Relaxed structures from a DFT study of interstitial C in Si (Fd-3m)

They can include metastable forms, forms that only their symmetry keeps from distorting, and reference structures, such as a clean host or a free molecule. Many lattices were held, and may come from another functional. Learned potentials proposed many of the starting structures, and made any amorphous part.

A supercell with the defect (1 C and 216 Si atoms, charge +1, net moment 1 μB), relaxed in HSE06:
217
Lattice="16.3327 0 0 0 0 16.3327 0 -16.3327 0" pbc="T T T"
Si 0.682 -15.641 0.679
Si 6.147 -15.642 0.685
Si 11.56 -15.647 0.676
Si 3.413 -12.908 0.686
Si 8.85 -12.929 0.681
Si 14.287 -12.921 0.676
Si 0.68 -10.207 0.674
Si 6.126 -10.205 0.681
Si 11.568 -10.211 0.681
Si 3.407 -7.495 0.676
Si 8.844 -7.487 0.682
Si 14.281 -7.509 0.685
Si 0.68 -4.774 0.68
Si 6.134 -4.768 0.677
Si 11.547 -4.774 0.686
Si 3.413 -2.041 0.679
Si 8.847 -2.041 0.674
Si 14.281 -2.042 0.68
Si 4.782 -14.273 2.031
Si 10.209 -14.289 2.045
Si 15.651 -14.278 2.03
Si 7.489 -11.566 2.04
Si 12.929 -11.57 2.046
Si 2.049 -11.543 2.036
Si 15.646 -8.87 2.038
Si 4.766 -8.846 2.046
Si 10.206 -8.85 2.04
Si 2.043 -6.137 2.031
Si 7.485 -6.126 2.046
Si 12.913 -6.142 2.031
Si 4.776 -3.403 2.031
Si 10.183 -3.409 2.037
Si 15.645 -3.41 2.027
Si 2.05 -0.672 2.025
Si 7.51 -0.673 2.037
Si 12.918 -0.679 2.031
Si 3.416 -15.638 3.374
Si 8.858 -15.649 3.415
Si 14.278 -15.638 3.377
Si 0.677 -12.899 3.374
Si 6.133 -12.922 3.408
Si 11.57 -12.931 3.407
Si 3.406 -10.196 3.415
Si 8.847 -10.208 3.404
Si 14.288 -10.218 3.414
Si 0.684 -7.514 3.376
Si 6.124 -7.485 3.407
Si 11.562 -7.493 3.409
Si 3.416 -4.777 3.378
Si 8.836 -4.766 3.415
Si 14.278 -4.777 3.374
Si 0.681 -2.041 3.366
Si 6.154 -2.045 3.375
Si 11.538 -2.037 3.374
Si 2.064 -14.24 4.702
Si 15.631 -6.171 4.706
Si 2.047 -3.405 4.71
Si 12.88 -3.424 4.702
Si 4.812 -0.658 4.706
Si 15.649 -0.675 4.709
Si 7.495 -14.284 4.768
Si 12.933 -14.294 4.767
Si 4.772 -11.56 4.769
Si 10.209 -11.569 4.764
Si 15.655 -11.577 4.775
Si 12.924 -8.855 4.77
Si 2.04 -8.838 4.775
Si 7.486 -8.846 4.764
Si 4.761 -6.122 4.767
Si 10.201 -6.131 4.769
Si 7.478 -3.4 4.775
Si 10.216 -0.682 4.775
Si 0.666 -15.581 6.013
Si 0.697 -4.829 6.016
Si 3.469 -2.056 6.017
Si 14.221 -2.026 6.011
Si 11.589 -15.659 6.138
Si 6.132 -15.648 6.123
Si 3.407 -12.922 6.123
Si 8.857 -12.928 6.132
Si 14.298 -12.949 6.138
Si 0.681 -10.208 6.129
Si 6.126 -10.198 6.132
Si 11.567 -10.217 6.132
Si 3.395 -7.465 6.139
Si 8.837 -7.487 6.132
Si 14.288 -7.492 6.124
Si 6.105 -4.756 6.138
Si 11.563 -4.766 6.124
Si 8.847 -2.041 6.129
Si 15.513 -3.536 7.25
Si 2.175 -0.541 7.252
Si 4.764 -14.29 7.484
Si 10.221 -14.297 7.49
Si 15.675 -14.318 7.492
Si 2.045 -11.567 7.487
Si 7.489 -11.566 7.486
Si 12.936 -11.581 7.49
Si 4.758 -8.834 7.49
Si 10.205 -8.849 7.487
Si 15.649 -8.849 7.487
Si 2.019 -6.097 7.494
Si 7.474 -6.119 7.49
Si 12.93 -6.125 7.486
Si 4.736 -3.381 7.495
Si 10.206 -3.405 7.487
Si 7.488 -0.677 7.487
Si 12.957 -0.704 7.492
Si 0.674 -2.036 8.123
Si 8.851 -15.651 8.848
Si 0.685 -12.932 8.846
Si 6.127 -12.928 8.846
Si 3.404 -10.204 8.848
Si 14.291 -10.212 8.849
Si 0.676 -7.484 8.846
Si 11.567 -7.488 8.846
Si 8.843 -4.764 8.848
Si 6.123 -2.037 8.846
Si 11.571 -2.046 8.845
Si 14.43 -15.793 8.868
Si 3.404 -15.651 8.86
Si 11.613 -12.974 8.855
Si 8.848 -10.209 8.851
Si 6.084 -7.444 8.855
Si 14.29 -4.764 8.861
Si 3.267 -4.629 8.872
C 0.681 -2.049 9.892
Si 13.008 -14.37 10.198
Si 2.034 -14.292 10.214
Si 7.487 -14.29 10.206
Si 4.765 -11.567 10.206
Si 10.227 -11.588 10.202
Si 15.654 -11.574 10.206
Si 2.04 -8.843 10.206
Si 7.468 -8.83 10.202
Si 12.928 -8.849 10.206
Si 4.689 -6.05 10.2
Si 10.205 -6.127 10.207
Si 15.659 -6.125 10.215
Si 7.482 -3.401 10.206
Si 12.928 -3.396 10.214
Si 4.762 -0.69 10.214
Si 10.212 -0.682 10.206
Si 1.934 -3.298 10.445
Si 15.764 -0.795 10.443
Si 11.581 -15.661 11.565
Si 6.123 -15.648 11.568
Si 3.408 -12.931 11.568
Si 8.851 -12.93 11.565
Si 14.3 -12.943 11.564
Si 0.68 -10.208 11.564
Si 6.126 -10.205 11.565
Si 11.568 -10.213 11.566
Si 3.395 -7.475 11.565
Si 8.843 -7.488 11.566
Si 14.285 -7.485 11.569
Si 6.113 -4.756 11.565
Si 11.569 -4.77 11.569
Si 8.847 -2.042 11.564
Si 0.72 -15.604 11.664
Si 0.641 -4.816 11.667
Si 14.24 -2.083 11.665
Si 3.452 -2.004 11.667
Si 4.767 -14.288 12.934
Si 10.217 -14.289 12.919
Si 2.043 -11.567 12.925
Si 7.491 -11.564 12.925
Si 12.929 -11.579 12.917
Si 10.203 -8.852 12.924
Si 4.766 -8.839 12.919
Si 15.651 -8.849 12.925
Si 7.478 -6.127 12.919
Si 12.925 -6.129 12.936
Si 10.206 -3.404 12.925
Si 7.488 -0.679 12.924
Si 15.647 -14.262 12.971
Si 2.049 -6.155 12.972
Si 4.795 -3.409 12.972
Si 15.627 -3.428 13.003
Si 2.066 -0.657 13.002
Si 12.901 -0.674 12.971
Si 3.427 -15.628 14.335
Si 8.852 -15.649 14.279
Si 14.287 -15.647 14.307
Si 0.689 -12.911 14.309
Si 6.132 -12.924 14.287
Si 11.569 -12.929 14.287
Si 3.405 -10.203 14.28
Si 8.847 -10.208 14.292
Si 14.288 -10.214 14.279
Si 0.672 -7.505 14.309
Si 6.126 -7.486 14.287
Si 11.562 -7.494 14.288
Si 3.408 -4.768 14.308
Si 8.841 -4.767 14.28
Si 14.266 -4.789 14.337
Si 11.55 -2.051 14.309
Si 0.68 -2.042 14.317
Si 6.145 -2.032 14.31
Si 7.496 -14.286 15.643
Si 4.77 -11.559 15.643
Si 12.926 -8.858 15.643
Si 10.198 -6.13 15.644
Si 2.049 -14.27 15.671
Si 12.923 -14.284 15.656
Si 10.209 -11.57 15.651
Si 15.65 -11.559 15.652
Si 2.044 -8.855 15.653
Si 7.485 -8.846 15.651
Si 4.771 -6.131 15.657
Si 15.646 -6.146 15.672
Si 2.046 -3.407 15.663
Si 7.495 -3.405 15.653
Si 12.909 -3.409 15.672
Si 4.785 -0.674 15.671
Si 10.199 -0.678 15.652
Si 15.648 -0.676 15.664
